Relaxed crystal structures

Sb2Se2S (R-3m), relaxed in HSE06+D3:
{"group": "R-3m", "cell": {"a": 3.932, "c": 27.472}, "sites": [["S", "3a", 0, 0, 0], ["Sb", "6c", 0, 0, 0.3962], ["Se", "6c", 0, 0, 0.2139]]}

W4Sb3As3Se8 (P3), relaxed in HSE06+D3:
{"group": "P3", "cell": {"a": 6.494, "c": 11.403}, "sites": [["W", "1a", 0, 0, 0], ["W", "3d", 0.5006, 0.0011, -0.0001], ["Se", "1c", "2/3", "1/3", 0.1472], ["Se", "3d", 0.1683, 0.3336, 0.1458], ["Se", "1c", "2/3", "1/3", 0.8528], ["Se", "3d", 0.1652, 0.3336, 0.8542], ["As", "3d", 0.334, 0.0008, 0.4254], ["Sb", "3d", 0.6666, 0.0008, 0.5569]]}

Sb2TeSe2 (Pnma), relaxed in HSE06+D3:
{"group": "Pnma", "cell": {"a": 11.879, "b": 4.002, "c": 11.452}, "sites": [["Sb", "4c", 0.3506, 0.75, 0.0301], ["Sb", "4c", 0.9758, 0.25, 0.1698], ["Te", "4c", 0.7719, 0.25, 0.3019], ["Se", "4c", 0.3765, 0.75, 0.4465], ["Se", "4c", 0.9546, 0.25, 0.6315]]}

WSbAsSe2 (P312), relaxed in optB88-vdW:
{"group": "P312", "cell": {"a": 6.68, "c": 40.814}, "sites": [["W", "1a", 0, 0, 0], ["W", "3j", 0.5003, 0.4997, 0], ["Se", "2i", "2/3", "1/3", 0.0414], ["Se", "6l", 0.166, 0.3335, 0.0412], ["Sb", "6l", 0.6666, 0.0004, 0.1314], ["As", "6l", 0.3337, 0.0004, 0.1686], ["Se", "2i", "2/3", "1/3", 0.2529], ["Se", "6l", 0.1676, 0.3335, 0.2531], ["W", "2g", 0, 0, 0.2943], ["W", "6l", 0.5003, 0.0006, 0.2943], ["Se", "2i", "2/3", "1/3", 0.3357], ["Se", "6l", 0.166, 0.3335, 0.3355], ["Sb", "6l", 0.6666, 0.0011, 0.4255], ["As", "6l", 0.3325, -0.0007, 0.4627]]}

MoSbAsTe2 (P3m1), relaxed in HSE06+D3:
{"group": "P3m1", "cell": {"a": 3.629, "c": 10.59}, "sites": [["Mo", "1a", 0, 0, 0], ["Te", "1b", "1/3", "2/3", 0.1632], ["Te", "1b", "1/3", "2/3", 0.8384], ["As", "1a", 0, 0, 0.4169], ["Sb", "1c", "2/3", "1/3", 0.5614]]}

SbAsTeSe2 (P21/c), relaxed in HSE06+D3:
{"group": "P2_1/n", "cell": {"a": 12.836, "b": 9.748, "c": 4.203, "beta": 89.38}, "sites": [["Sb", "4e", 0.2571, 0.1687, 0.925], ["As", "4e", 0.4752, 0.33, 0.3786], ["Se", "4e", 0.4017, 0.1119, 0.4961], ["Se", "4e", 0.3411, 0.4084, 0.018], ["Te", "4e", 0.1136, 0.3027, 0.5148]]}

Sb2Se3 (C2/m), relaxed in HSE06+D3:
{"group": "C2/m", "cell": {"a": 13.678, "b": 3.94, "c": 9.655, "beta": 97.19}, "sites": [["Sb", "4i", 0.6114, 0, 0.4534], ["Sb", "4i", 0.1928, 0, 0.1352], ["Se", "4i", 0.0248, 0, 0.2888], ["Se", "4i", 0.7766, 0, 0.3448], ["Se", "4i", 0.3786, 0, 0.0456]]}

Sb2Se3 (P21/c), relaxed in HSE06+D3:
{"group": "P2_1/n", "cell": {"a": 12.899, "b": 9.836, "c": 4.085, "beta": 90.5}, "sites": [["Sb", "4e", 0.2575, 0.1764, 0.9126], ["Sb", "4e", 0.4898, 0.3275, 0.4125], ["Se", "4e", 0.3977, 0.0998, 0.4938], ["Se", "4e", 0.3447, 0.4133, -0.0023], ["Se", "4e", 0.1199, 0.3011, 0.5196]]}

SbAsTeSeS (P21/c), relaxed in HSE06+D3:
{"group": "P2_1/n", "cell": {"a": 12.739, "b": 9.604, "c": 4.216, "beta": 89.85}, "sites": [["Sb", "4e", 0.2451, 0.1438, 0.9132], ["As", "4e", 0.4491, 0.3329, 0.3643], ["Se", "4e", 0.3944, 0.1031, 0.4939], ["S", "4e", 0.3164, 0.3796, 0.0213], ["Te", "4e", 0.0986, 0.2794, 0.5073]]}

SbAsTe2S (P21/c), relaxed in HSE06+D3:
{"group": "P2_1/n", "cell": {"a": 13.08, "b": 9.9, "c": 4.25, "beta": 90.91}, "sites": [["Sb", "4e", 0.2281, 0.1398, 0.9352], ["As", "4e", 0.4349, 0.3371, 0.3595], ["Te", "4e", 0.3849, 0.0919, 0.5005], ["S", "4e", 0.3015, 0.3696, 0.019], ["Te", "4e", 0.082, 0.2687, 0.5117]]}
